Relaxed point defects in Lu2ZrO5 (Cmcm)

Each is one defect in a periodic cell, named by the atoms that it adds and removes. Nearby atoms may have rearranged, and its site needn't be the most stable one. Unless it was free, the lattice is the bulk crystal's, which may come from another functional.

One O vacancy (Lu20O49Zr10, charge +1, atomic moments summing to 0.3 μB), loosely relaxed in r2SCAN:
79
Lattice="0 0 -10.7724 0 10.9372 0 10.1484 5.4686 0" pbc="T T T"
Lu 0.001 1.539 -10.083
Lu 2.029 7.012 -10.074
Lu 6.081 6.996 -10.081
Lu 4.07 12.466 -10.078
Lu 8.124 12.48 -10.074
O 2.03 2.255 -9.892
O 0.002 7.746 -9.862
O 4.054 7.719 -9.873
O 8.12 7.723 -9.893
O 6.097 13.188 -9.873
O 6.107 4.944 -9.496
O 2.048 4.952 -9.498
O 0.002 10.434 -9.49
O 4.045 10.412 -9.495
O 8.101 10.42 -9.499
O 0.001 2.772 -8.099
O 4.066 2.811 -8.086
Zr 2.06 3.511 -8.092
Zr 6.098 3.507 -8.077
O 2.015 8.277 -8.066
O 6.084 8.278 -8.087
Zr 0.001 8.986 -8.076
Zr 4.052 8.974 -8.077
Zr 8.089 8.98 -8.093
O 8.136 13.747 -8.067
O 2 4.932 -6.656
O 6.082 4.939 -6.655
O 4.07 10.407 -6.656
O 8.147 10.402 -6.657
O 0.001 10.428 -6.59
O 2.038 2.24 -6.307
O 4.057 7.71 -6.28
O 8.111 7.711 -6.306
O 6.093 13.179 -6.279
Lu 0 1.568 -6.211
O 0.002 7.75 -6.241
Lu 2.035 6.989 -6.079
Lu 6.083 6.995 -6.084
Lu 4.068 12.461 -6.084
Lu 8.116 12.46 -6.08
Lu 2.022 3.908 -4.7
Lu 6.087 3.936 -4.689
Lu 0 9.35 -4.695
Lu 4.062 9.405 -4.69
Lu 8.125 9.38 -4.7
O -0.001 3.038 -4.508
O 4.048 3.223 -4.494
O 2.03 8.683 -4.49
O 6.101 8.692 -4.493
O 8.119 14.152 -4.489
O 1.999 5.971 -4.11
O 6.093 5.996 -4.113
O 8.152 11.442 -4.111
O 4.054 11.465 -4.112
O 2.017 2.687 -2.68
Zr 2.035 7.422 -2.693
Zr 6.077 7.432 -2.692
O 0.001 8.136 -2.698
O 4.06 8.125 -2.697
O 8.132 8.155 -2.681
Zr 4.072 12.901 -2.691
Zr 8.116 12.891 -2.692
O 6.089 13.592 -2.695
Zr 0 2.055 -2.621
O -0.001 0.522 -1.343
O 2.034 5.999 -1.267
O 6.091 5.997 -1.276
O 4.056 11.467 -1.275
O 8.118 11.466 -1.266
O 0 3.233 -0.915
O 4.072 3.225 -0.895
O 2.024 8.687 -0.899
O 6.077 8.693 -0.897
O 8.126 14.156 -0.899
Lu 6.101 3.942 -0.691
Lu 2.065 3.953 -0.688
Lu 0.002 9.4 -0.701
Lu 4.049 9.411 -0.691
Lu 8.083 9.42 -0.689

One Lu vacancy (Lu19O50Zr10, charge -3), loosely relaxed in r2SCAN:
79
Lattice="0 0 -10.7724 0 10.9372 0 10.1484 5.4686 0" pbc="T T T"
Lu 2.023 6.995 -10.083
Lu 6.12 7.012 -10.066
Lu 4.026 12.483 -10.068
Lu 8.121 12.461 -10.082
O 2.093 2.345 -9.853
O 4.064 7.726 -9.89
O 8.051 7.812 -9.852
O 10.146 13.09 -9.861
O 6.081 13.194 -9.889
O 6.076 4.942 -9.485
O 1.972 4.979 -9.479
O 0.003 10.323 -9.452
O 4.072 10.413 -9.485
O 8.171 10.447 -9.477
Zr 1.974 3.461 -8.13
Zr 6.09 3.484 -8.074
O 2.046 8.233 -8.069
Zr 8.169 8.929 -8.13
Zr -0.001 8.974 -8.111
Zr 4.056 8.954 -8.075
O 8.101 13.703 -8.07
O 4.115 2.761 -8.046
O 6.03 8.228 -8.046
O 10.146 8.522 -7.863
O 2.164 4.935 -6.652
O 6.104 4.937 -6.654
O 4.043 10.406 -6.655
O 7.981 10.404 -6.652
O 10.145 15.833 -6.641
O 2.054 2.212 -6.29
O 8.091 7.681 -6.289
Lu 10.146 6.988 -6.158
O 0 7.665 -6.229
O 4.04 7.719 -6.248
O 6.107 13.187 -6.248
Lu 2.022 6.971 -6.074
Lu 6.072 6.997 -6.085
Lu 8.127 12.44 -6.073
Lu 4.074 12.466 -6.085
Lu 2.028 3.919 -4.716
Lu 6.101 3.934 -4.684
Lu -0.001 9.435 -4.671
Lu 4.045 9.404 -4.685
Lu 8.115 9.388 -4.716
O 10.146 8.712 -4.558
O 4.076 3.215 -4.498
O 2.023 8.695 -4.47
O 6.069 8.684 -4.497
O 8.124 14.163 -4.469
O 0.003 0.572 -4.229
O 2.02 5.981 -4.097
O 6.044 5.988 -4.107
O 8.128 11.45 -4.097
O 4.102 11.457 -4.106
O 2.076 2.626 -2.728
Zr 2.012 7.421 -2.666
Zr 6.086 7.443 -2.685
Zr 10.147 7.435 -2.68
O 0 8.079 -2.682
O 8.069 8.096 -2.728
O 4.043 8.159 -2.689
Zr 4.06 12.914 -2.685
Zr 8.137 12.889 -2.665
O 6.104 13.625 -2.689
O 10.141 5.9 -1.545
O 2.122 5.988 -1.261
O 6.077 5.994 -1.27
O 4.066 11.464 -1.27
O 8.024 11.455 -1.262
O 10.146 8.964 -1.234
O 4.07 3.232 -0.915
O 2.014 8.708 -0.886
O 6.075 8.698 -0.916
O 8.134 14.175 -0.885
Lu 6.095 3.942 -0.685
Lu 4.052 9.414 -0.685
Lu 1.975 3.886 -0.645
Lu 8.169 9.355 -0.642
Lu 0 9.537 -0.609

One Lu vacancy (Lu19O50Zr10, charge -2, atomic moments summing to 0.9 μB), loosely relaxed in r2SCAN:
79
Lattice="0 0 -10.7724 0 10.9372 0 10.1484 5.4686 0" pbc="T T T"
Lu 2.025 6.995 -10.073
Lu 6.112 7.006 -10.062
Lu 4.033 12.475 -10.06
Lu 8.12 12.462 -10.072
O 4.06 7.724 -9.884
O 10.146 13.123 -9.874
O 6.085 13.192 -9.884
O 2.098 2.337 -9.847
O 8.047 7.803 -9.847
O 6.066 4.939 -9.485
O 1.956 4.974 -9.468
O 0 10.352 -9.511
O 4.082 10.408 -9.485
O 8.187 10.442 -9.467
Zr 1.978 3.451 -8.125
Zr 6.088 3.489 -8.072
O 2.031 8.258 -8.074
Zr 8.165 8.918 -8.126
Zr 4.058 8.958 -8.073
O 8.114 13.726 -8.073
Zr 10.147 14.482 -8.121
O 4.107 2.765 -8.039
O 6.038 8.232 -8.039
O 10.146 8.464 -7.834
O 2.157 4.938 -6.66
O 6.104 4.937 -6.651
O 4.042 10.405 -6.652
O 7.988 10.404 -6.66
O -0.001 10.396 -6.621
O 2.054 2.213 -6.265
O 4.036 7.718 -6.251
O 8.095 7.68 -6.265
O 6.11 13.187 -6.25
O 10.147 13.164 -6.252
Lu 0.001 1.537 -6.144
Lu 2.02 6.978 -6.088
Lu 6.066 6.994 -6.083
Lu 8.125 12.444 -6.086
Lu 4.082 12.461 -6.082
Lu 2.063 3.937 -4.73
Lu 6.108 3.938 -4.683
Lu 4.038 9.407 -4.685
Lu 8.082 9.403 -4.73
Lu 10.146 14.852 -4.676
O -0.001 3.236 -4.544
O 4.084 3.221 -4.495
O 2.022 8.686 -4.47
O 6.062 8.69 -4.495
O 8.124 14.153 -4.469
O 2.015 5.984 -4.106
O 6.058 5.993 -4.101
O 10.147 6.007 -4.129
O 4.087 11.461 -4.1
O 8.133 11.451 -4.105
Zr 0 2.136 -2.728
O 2.067 2.673 -2.728
Zr 2.019 7.411 -2.667
Zr 6.08 7.446 -2.683
O -0.001 8.072 -2.683
O 4.045 8.146 -2.686
O 8.08 8.14 -2.729
Zr 4.067 12.915 -2.683
Zr 8.129 12.878 -2.666
O 6.101 13.612 -2.686
O 0.001 0.329 -1.799
O 2.1 5.981 -1.256
O 6.102 5.997 -1.271
O 8.047 11.448 -1.255
O 4.043 11.468 -1.271
O 10.146 8.871 -1.143
O 4.073 3.23 -0.909
O 2.014 8.701 -0.889
O 6.072 8.699 -0.911
O 8.132 14.168 -0.888
Lu 6.097 3.943 -0.683
Lu 4.049 9.414 -0.683
Lu 2 3.889 -0.621
Lu 8.144 9.355 -0.62
Lu 10.147 14.934 -0.616

One Zr vacancy (Lu20O50Zr9, charge -4), loosely relaxed in r2SCAN:
79
Lattice="0 0 -10.7724 0 10.9372 0 10.1484 5.4686 0" pbc="T T T"
O 0.002 7.494 -10.217
Lu 0.003 1.483 -10.068
Lu 6.117 6.977 -10.087
Lu 4.035 12.445 -10.085
Lu 2.007 7.039 -10.026
O 4.133 7.734 -9.959
Lu 8.144 12.504 -10.025
O 6.018 13.202 -9.962
O 2.029 2.269 -9.89
O 8.123 7.735 -9.89
O 0.013 10.482 -9.588
O 2.056 4.946 -9.489
O 6.066 4.932 -9.495
O 4.09 10.402 -9.495
O 8.096 10.411 -9.489
O 4.042 2.737 -8.08
O 0.001 2.856 -8.079
Zr 6.1 3.433 -8.08
Zr 2.021 3.497 -8.08
O 2.289 8.005 -8.08
O 6.111 8.201 -8.079
Zr 4.058 8.905 -8.08
Zr 8.128 8.964 -8.08
O 7.866 13.471 -8.081
O 2.055 4.945 -6.67
O 6.064 4.932 -6.665
O 4.088 10.402 -6.664
O 8.095 10.412 -6.671
O 10.144 15.952 -6.573
O 2.029 2.269 -6.27
O 8.123 7.737 -6.268
O 4.134 7.734 -6.2
O 6.018 13.203 -6.198
Lu 0.002 1.481 -6.091
Lu 2.008 7.039 -6.135
Lu 6.118 6.977 -6.073
Lu 4.034 12.445 -6.075
Lu 8.143 12.505 -6.136
O 0.002 7.495 -5.943
Lu 0.002 9.408 -4.85
Lu 6.076 3.929 -4.696
Lu 2.023 3.982 -4.7
Lu 4.078 9.4 -4.697
Lu 8.125 9.452 -4.699
O 4.031 3.232 -4.478
O 0 3.315 -4.463
O 2.063 8.733 -4.468
O 6.119 8.7 -4.477
O 8.092 14.201 -4.467
O 0.008 0.572 -4.077
O 2.16 6.011 -4.104
O 6.108 5.998 -4.103
O 4.043 11.468 -4.103
O 7.993 11.48 -4.105
Zr 0.002 1.988 -2.692
O 2.037 2.697 -2.693
Zr 2.014 7.459 -2.693
Zr 6.105 7.457 -2.693
O 0.004 8.028 -2.695
O 4.102 8.167 -2.694
O 8.115 8.166 -2.694
Zr 4.049 12.927 -2.693
Zr 8.142 12.929 -2.693
O 6.05 13.634 -2.694
O 2.161 6.01 -1.284
O 6.108 5.997 -1.284
O 10.144 6.039 -1.308
O 4.042 11.467 -1.284
O 7.993 11.479 -1.283
O 4.031 3.232 -0.909
O 0.001 3.316 -0.923
O 2.064 8.734 -0.92
O 6.12 8.7 -0.91
O 8.091 14.201 -0.919
Lu 6.075 3.928 -0.691
Lu 2.023 3.983 -0.687
Lu 4.079 9.399 -0.69
Lu 8.125 9.451 -0.687
Lu 0.004 9.405 -0.54

One Zr vacancy (Lu20O50Zr9, charge -3, atomic moments summing to 0.9 μB), loosely relaxed in r2SCAN:
79
Lattice="0 0 -10.7724 0 10.9372 0 10.1484 5.4686 0" pbc="T T T"
O -0.001 7.531 -10.193
Lu 0.003 1.539 -10.068
Lu 6.113 6.979 -10.089
Lu 4.04 12.446 -10.088
Lu 2.009 7.038 -10.022
O 4.128 7.731 -9.962
Lu 8.141 12.504 -10.02
O 6.023 13.201 -9.962
O 2.027 2.27 -9.889
O 8.127 7.737 -9.889
O 2.052 4.943 -9.495
O 6.076 4.935 -9.496
O 4.079 10.403 -9.497
O 8.102 10.411 -9.495
O 0.003 10.487 -9.546
O 4.037 2.742 -8.08
O 0.002 2.844 -8.079
Zr 6.094 3.439 -8.08
Zr 2.038 3.507 -8.08
O 2.284 8.018 -8.081
O 6.117 8.209 -8.08
Zr 4.06 8.909 -8.081
Zr 8.114 8.975 -8.08
O 7.87 13.484 -8.08
O 2.047 4.944 -6.664
O 6.076 4.935 -6.663
O 4.078 10.403 -6.664
O 8.103 10.411 -6.665
O 0.001 10.487 -6.61
O 2.027 2.271 -6.271
O 8.126 7.738 -6.271
O 4.129 7.733 -6.199
O 6.023 13.202 -6.197
Lu 0.002 1.542 -6.091
Lu 2.011 7.039 -6.14
Lu 6.113 6.98 -6.071
Lu 4.04 12.447 -6.073
Lu 8.141 12.505 -6.138
O 0.002 7.535 -5.967
Lu 0.001 9.364 -4.812
Lu 6.071 3.932 -4.695
Lu 2.024 3.98 -4.691
Lu 4.082 9.402 -4.696
Lu 8.124 9.448 -4.691
O 4.027 3.238 -4.472
O 0.001 3.266 -4.473
O 2.062 8.733 -4.474
O 6.124 8.707 -4.472
O 8.091 14.201 -4.471
O 0.001 0.542 -4.122
O 2.126 6.011 -4.102
O 6.106 6 -4.104
O 4.046 11.469 -4.104
O 8.028 11.478 -4.1
Zr 0.002 1.952 -2.693
O 2.019 2.676 -2.693
Zr 2.026 7.462 -2.694
Zr 6.105 7.452 -2.694
O 0.003 8.094 -2.694
O 8.133 8.145 -2.694
O 4.095 8.154 -2.694
Zr 4.049 12.921 -2.693
Zr 8.13 12.93 -2.693
O 6.058 13.622 -2.693
O 0 0.541 -1.267
O 2.128 6.009 -1.288
O 6.107 5.999 -1.284
O 4.044 11.468 -1.284
O 8.027 11.478 -1.286
O 4.027 3.238 -0.915
O 0.001 3.266 -0.916
O 2.062 8.733 -0.915
O 6.124 8.707 -0.916
O 8.092 14.199 -0.914
Lu 6.071 3.931 -0.692
Lu 2.025 3.979 -0.696
Lu 4.082 9.401 -0.692
Lu 8.124 9.448 -0.696
Lu 0.002 9.363 -0.569

One interstitial O atom (Lu20O51Zr10, charge -2), loosely relaxed in r2SCAN:
81
Lattice="0 0 -10.7724 0 10.9372 0 10.1484 5.4686 0" pbc="T T T"
Lu 2.024 6.943 -10.088
Lu 10.119 6.982 -10.077
Lu 4.079 12.444 -10.076
Lu 6.047 7.053 -10.029
Lu 8.152 12.524 -10.026
O 2.025 2.207 -9.902
O 8.11 7.749 -9.915
O 0.036 7.785 -9.885
O 4.015 7.781 -9.89
O 6.086 13.217 -9.917
O 4.36 10.417 -9.567
O 9.852 15.891 -9.566
O 2.025 4.879 -9.508
O 6.039 4.972 -9.496
O 8.158 10.441 -9.495
O 4.059 2.753 -8.085
Zr 2.024 3.437 -8.084
Zr 6.113 3.505 -8.084
O 2.031 7.783 -8.085
O 6.155 8.217 -8.083
O 10.139 8.225 -8.084
Zr 8.081 8.975 -8.083
Zr 0.331 9.165 -8.075
Zr 3.736 9.158 -8.076
O 8.033 13.682 -8.083
O 2.034 10.252 -8.032
O 2.026 4.88 -6.66
O 6.035 4.972 -6.672
O 8.162 10.441 -6.671
O 4.402 10.411 -6.595
O 9.81 15.885 -6.595
O 2.025 2.208 -6.267
O 8.111 7.749 -6.252
O 0.036 7.783 -6.277
O 4.015 7.78 -6.273
O 6.084 13.217 -6.251
Lu 2.024 6.943 -6.079
Lu 10.12 6.974 -6.095
Lu 6.049 7.052 -6.138
Lu 4.079 12.437 -6.098
Lu 8.15 12.524 -6.14
Lu 2.024 3.909 -4.7
Lu 6.078 3.962 -4.713
Lu 4.077 9.407 -4.692
Lu 8.118 9.432 -4.713
Lu 10.125 14.875 -4.693
O 4.058 3.227 -4.495
O 2.026 8.694 -4.475
O 6.099 8.707 -4.474
O 10.138 8.697 -4.495
O 8.1 14.176 -4.477
O 0.047 0.534 -4.104
O 2.024 5.958 -4.089
O 6.085 6.016 -4.128
O 3.999 11.47 -4.106
O 8.115 11.486 -4.128
O 2.024 2.677 -2.697
Zr 2.026 7.437 -2.698
Zr 6.1 7.435 -2.697
Zr 10.146 7.444 -2.699
O 4.068 8.114 -2.697
O 8.126 8.141 -2.697
Zr 4.052 12.913 -2.699
Zr 8.102 12.905 -2.696
O 6.074 13.609 -2.698
O 10.132 13.585 -2.697
O 0.037 0.534 -1.292
O 2.025 5.959 -1.306
O 6.083 6.016 -1.266
O 4.009 11.47 -1.293
O 8.118 11.486 -1.265
O 4.058 3.229 -0.903
O 2.027 8.694 -0.919
O 6.098 8.71 -0.919
O 10.139 8.7 -0.903
O 8.102 14.179 -0.915
Lu 2.024 3.912 -0.697
Lu 6.079 3.963 -0.683
Lu 4.074 9.407 -0.699
Lu 8.117 9.434 -0.683
Lu 10.128 14.875 -0.699

One interstitial O atom (Lu20O51Zr10, charge -1, atomic moments summing to 0.8 μB), relaxed in r2SCAN:
81
Lattice="0 0 -10.7724 0 10.9372 0 10.1484 5.4686 0" pbc="T T T"
Lu 2.025 6.95 -10.089
Lu 6.062 7.034 -10.051
Lu 10.128 6.988 -10.072
Lu 4.072 12.456 -10.07
Lu 8.134 12.502 -10.051
O 2.025 2.222 -9.902
O 8.106 7.739 -9.893
O 0.021 7.752 -9.885
O 4.029 7.754 -9.884
O 6.092 13.209 -9.893
O 4.273 10.406 -9.551
O 9.927 15.874 -9.552
O 2.026 4.897 -9.502
O 6.06 4.965 -9.495
O 8.136 10.433 -9.495
O 4.063 2.773 -8.083
Zr 2.025 3.45 -8.082
Zr 6.122 3.511 -8.082
O 2.024 7.933 -8.082
O 10.137 8.243 -8.083
O 6.09 8.265 -8.083
Zr 8.075 8.979 -8.082
Zr 0.189 9.071 -8.084
Zr 3.861 9.071 -8.083
O 2.026 10.421 -8.089
O 8.107 13.734 -8.083
O 2.026 4.896 -6.662
O 6.061 4.965 -6.669
O 8.137 10.434 -6.67
O 4.271 10.406 -6.614
O 9.932 15.875 -6.614
O 2.025 2.222 -6.263
O 8.106 7.739 -6.272
O 0.02 7.753 -6.281
O 4.029 7.753 -6.281
O 6.092 13.209 -6.271
Lu 2.025 6.951 -6.075
Lu 6.062 7.034 -6.116
Lu 10.128 6.989 -6.094
Lu 4.071 12.456 -6.094
Lu 8.134 12.503 -6.115
Lu 2.026 3.914 -4.695
Lu 6.082 3.958 -4.707
Lu 4.068 9.405 -4.683
Lu 8.116 9.426 -4.707
Lu 10.133 14.87 -4.683
O 4.061 3.222 -4.497
O 2.026 8.688 -4.483
O 6.094 8.703 -4.485
O 10.138 8.69 -4.497
O 8.105 14.171 -4.485
O 0.025 0.528 -4.108
O 2.026 5.968 -4.097
O 6.085 6.011 -4.124
O 4.027 11.467 -4.107
O 8.114 11.479 -4.123
O 2.026 2.675 -2.696
Zr 2.028 7.431 -2.697
Zr 6.1 7.435 -2.697
Zr 10.145 7.438 -2.697
O 4.065 8.124 -2.696
O 8.123 8.141 -2.696
Zr 4.056 12.908 -2.696
Zr 8.101 12.904 -2.697
O 6.077 13.61 -2.696
O 10.137 13.591 -2.696
O 0.026 0.529 -1.285
O 2.026 5.968 -1.295
O 6.086 6.011 -1.27
O 4.027 11.467 -1.285
O 8.114 11.479 -1.27
O 4.062 3.222 -0.895
O 2.027 8.688 -0.91
O 6.095 8.703 -0.909
O 10.138 8.69 -0.895
O 8.105 14.171 -0.909
Lu 2.026 3.914 -0.697
Lu 6.082 3.959 -0.686
Lu 4.068 9.406 -0.71
Lu 8.116 9.427 -0.686
Lu 10.133 14.871 -0.71

One interstitial Lu atom (Lu21O50Zr10, charge +2, atomic moments summing to 0.7 μB), loosely relaxed in r2SCAN:
81
Lattice="0 0 -10.7724 0 10.9372 0 10.1484 5.4686 0" pbc="T T T"
Lu 2.018 6.948 -10.128
Lu 6.102 6.972 -10.122
Lu 10.084 6.992 -10.129
Lu 8.078 12.435 -10.124
Lu 4.103 12.461 -10.135
O 4.047 7.668 -9.886
O 8.099 7.707 -9.914
O 10.133 13.135 -9.885
O 6.086 13.177 -9.91
O 2.02 1.866 -9.608
O 2.017 4.846 -9.584
O 6.134 4.929 -9.54
O 0.216 10.397 -9.477
O 3.818 10.402 -9.48
O 8.059 10.395 -9.541
O 4.067 2.865 -8.105
Zr 2.019 3.483 -8.105
Zr 6.065 3.514 -8.104
O 6.125 8.205 -8.104
O 10.113 8.323 -8.104
O 2.013 8.43 -8.104
Zr 4.127 8.798 -8.105
Zr 8.118 8.979 -8.104
Lu 2.02 10.89 -8.104
O 8.06 13.681 -8.103
Zr 10.054 14.268 -8.105
O 6.13 4.928 -6.668
O 0.217 10.397 -6.732
O 3.816 10.402 -6.728
O 8.057 10.395 -6.667
O 2.021 1.869 -6.598
O 2.016 4.847 -6.627
O 4.048 7.669 -6.323
O 8.099 7.707 -6.293
O 10.133 13.136 -6.324
O 6.086 13.177 -6.297
Lu 2.018 6.949 -6.082
Lu 6.103 6.97 -6.084
Lu 10.084 6.992 -6.079
Lu 8.078 12.434 -6.082
Lu 4.103 12.461 -6.074
Lu 6.077 3.927 -4.705
Lu 4.042 9.39 -4.717
Lu 8.108 9.392 -4.705
Lu 10.138 14.861 -4.716
Lu 2.021 3.964 -4.642
O 0.021 3.182 -4.541
O 4.02 3.182 -4.54
O 2.015 8.642 -4.542
O 6.07 8.684 -4.521
O 8.113 14.151 -4.522
O 2.017 5.984 -4.118
O 6.055 5.983 -4.123
O 10.097 5.965 -4.14
O 4.092 11.433 -4.139
O 8.134 11.449 -4.121
O 2.02 2.64 -2.719
Zr 6.071 7.431 -2.717
Zr 10.123 7.397 -2.718
Zr 2.018 7.459 -2.718
O 8.117 8.122 -2.717
O 0.005 8.17 -2.718
O 4.029 8.171 -2.718
Zr 4.065 12.865 -2.719
Zr 8.114 12.898 -2.717
O 6.07 13.592 -2.718
O 2.017 5.984 -1.318
O 6.051 5.983 -1.311
O 10.096 5.964 -1.296
O 4.089 11.433 -1.299
O 8.133 11.449 -1.312
O 0.022 3.182 -0.895
O 4.02 3.182 -0.897
O 2.016 8.642 -0.893
O 6.07 8.685 -0.915
O 8.114 14.151 -0.912
Lu 2.021 3.963 -0.797
Lu 6.077 3.926 -0.731
Lu 4.043 9.391 -0.719
Lu 8.108 9.392 -0.73
Lu 10.139 14.86 -0.72

One interstitial Zr atom (Lu20O50Zr11, charge +4), loosely relaxed in r2SCAN:
81
Lattice="0 0 -10.7724 0 10.9372 0 10.1484 5.4686 0" pbc="T T T"
Lu 2.025 6.974 -10.106
Lu 6.105 6.983 -10.112
Lu 10.075 7.033 -10.131
Lu 8.085 12.45 -10.112
Lu 4.12 12.505 -10.136
O 4.052 7.715 -9.851
O 8.099 7.716 -9.883
O 6.093 13.187 -9.883
O 10.141 13.184 -9.853
O 2.022 4.828 -9.594
O 2.024 1.734 -9.45
O 6.126 4.944 -9.518
O 8.07 10.411 -9.518
O 0.383 10.433 -9.381
O 3.661 10.438 -9.379
O 4.061 2.857 -8.084
Zr 2.022 3.531 -8.083
Zr 6.061 3.539 -8.084
O 6.11 8.263 -8.082
O 10.133 8.326 -8.083
O 2.021 8.395 -8.081
Zr 4.149 8.801 -8.085
Zr 8.133 9.006 -8.083
Zr 2.02 11.023 -8.082
O 8.083 13.728 -8.083
Zr 10.042 14.268 -8.084
O 0.384 10.434 -6.785
O 3.659 10.436 -6.785
O 2.023 1.735 -6.713
O 2.023 4.829 -6.575
O 6.125 4.942 -6.647
O 8.07 10.41 -6.646
O 4.052 7.717 -6.315
O 8.098 7.716 -6.282
O 6.094 13.188 -6.283
O 10.141 13.185 -6.313
Lu 2.025 6.972 -6.061
Lu 6.105 6.981 -6.053
Lu 8.086 12.449 -6.055
Lu 10.074 7.034 -6.032
Lu 4.12 12.505 -6.031
Lu 6.079 3.959 -4.678
Lu 0 9.399 -4.68
Lu 4.041 9.397 -4.682
Lu 8.113 9.425 -4.678
Lu 2.022 4.019 -4.552
O 0.04 3.187 -4.537
O 4.005 3.188 -4.535
O 2.021 8.658 -4.533
O 6.075 8.706 -4.509
O 8.116 14.173 -4.51
O 2.022 6.031 -4.088
O 6.045 6.01 -4.099
O 10.074 5.976 -4.137
O 4.117 11.444 -4.136
O 8.149 11.477 -4.1
O 2.022 2.644 -2.698
Zr 10.119 7.396 -2.697
Zr 2.022 7.511 -2.697
Zr 6.083 7.456 -2.695
O 8.135 8.143 -2.696
O 0.01 8.231 -2.698
O 4.034 8.232 -2.696
Zr 4.075 12.864 -2.695
Zr 8.109 12.924 -2.696
O 6.058 13.612 -2.696
O 2.022 6.03 -1.306
O 6.044 6.009 -1.293
O 10.076 5.976 -1.256
O 4.115 11.442 -1.257
O 8.152 11.477 -1.294
O 0.04 3.186 -0.855
O 4.004 3.189 -0.857
O 2.022 8.658 -0.861
O 6.075 8.707 -0.884
O 8.118 14.175 -0.883
Lu 2.021 4.018 -0.844
Lu 6.08 3.957 -0.713
Lu 0.003 9.398 -0.714
Lu 4.041 9.398 -0.709
Lu 8.113 9.426 -0.714

One interstitial Zr atom (Lu20O50Zr11, charge +3, atomic moments summing to 0.8 μB), relaxed in r2SCAN:
81
Lattice="0 0 -10.7724 0 10.9372 0 10.1484 5.4686 0" pbc="T T T"
Lu 2.023 6.964 -10.111
Lu 6.106 6.985 -10.106
Lu 10.086 7.022 -10.107
Lu 4.106 12.491 -10.11
Lu 8.085 12.454 -10.108
O 8.099 7.723 -9.882
O 6.092 13.193 -9.881
O 4.049 7.7 -9.848
O 10.143 13.168 -9.849
O 2.022 4.839 -9.581
O 2.023 1.791 -9.511
O 6.136 4.948 -9.517
O 8.058 10.416 -9.518
O 0.303 10.424 -9.428
O 3.746 10.428 -9.429
O 4.069 2.891 -8.082
Zr 2.021 3.505 -8.083
Zr 6.064 3.538 -8.083
O 6.106 8.259 -8.083
O 2.02 8.435 -8.083
O 10.12 8.356 -8.083
Zr 4.138 8.822 -8.083
Zr 8.126 9.006 -8.083
Zr 2.022 10.939 -8.083
O 8.085 13.725 -8.083
Zr 10.05 14.287 -8.083
O 2.023 1.791 -6.654
O 0.303 10.424 -6.738
O 3.744 10.427 -6.735
O 2.022 4.839 -6.585
O 6.137 4.947 -6.648
O 8.058 10.415 -6.647
O 4.049 7.7 -6.317
O 8.099 7.723 -6.284
O 6.091 13.193 -6.283
O 10.143 13.168 -6.317
Lu 2.023 6.964 -6.056
Lu 6.106 6.985 -6.059
Lu 10.086 7.021 -6.059
Lu 4.106 12.49 -6.054
Lu 8.084 12.453 -6.058
Lu 6.077 3.954 -4.684
Lu -0.001 9.405 -4.688
Lu 4.045 9.405 -4.688
Lu 8.117 9.42 -4.685
Lu 2.023 4.001 -4.577
O 0.033 3.192 -4.532
O 4.013 3.193 -4.53
O 2.022 8.658 -4.528
O 6.075 8.705 -4.507
O 8.118 14.172 -4.508
O 2.023 6.018 -4.09
O 6.046 6.008 -4.101
O 10.088 5.98 -4.13
O 4.104 11.448 -4.127
O 8.148 11.475 -4.101
O 2.023 2.649 -2.697
Zr 10.123 7.403 -2.697
Zr 2.023 7.498 -2.697
Zr 6.082 7.453 -2.696
O 8.128 8.144 -2.696
O 0.01 8.217 -2.697
O 4.035 8.216 -2.697
Zr 4.072 12.873 -2.696
Zr 8.113 12.921 -2.696
O 6.067 13.613 -2.696
O 2.023 6.018 -1.304
O 6.046 6.008 -1.291
O 10.088 5.98 -1.263
O 4.103 11.448 -1.265
O 8.149 11.475 -1.292
O 0.034 3.192 -0.861
O 4.013 3.194 -0.862
O 2.023 8.659 -0.865
O 6.075 8.705 -0.885
O 8.118 14.173 -0.886
Lu 2.023 4.001 -0.817
Lu 6.077 3.954 -0.708
Lu 0 9.406 -0.706
Lu 4.045 9.405 -0.705
Lu 8.117 9.42 -0.708
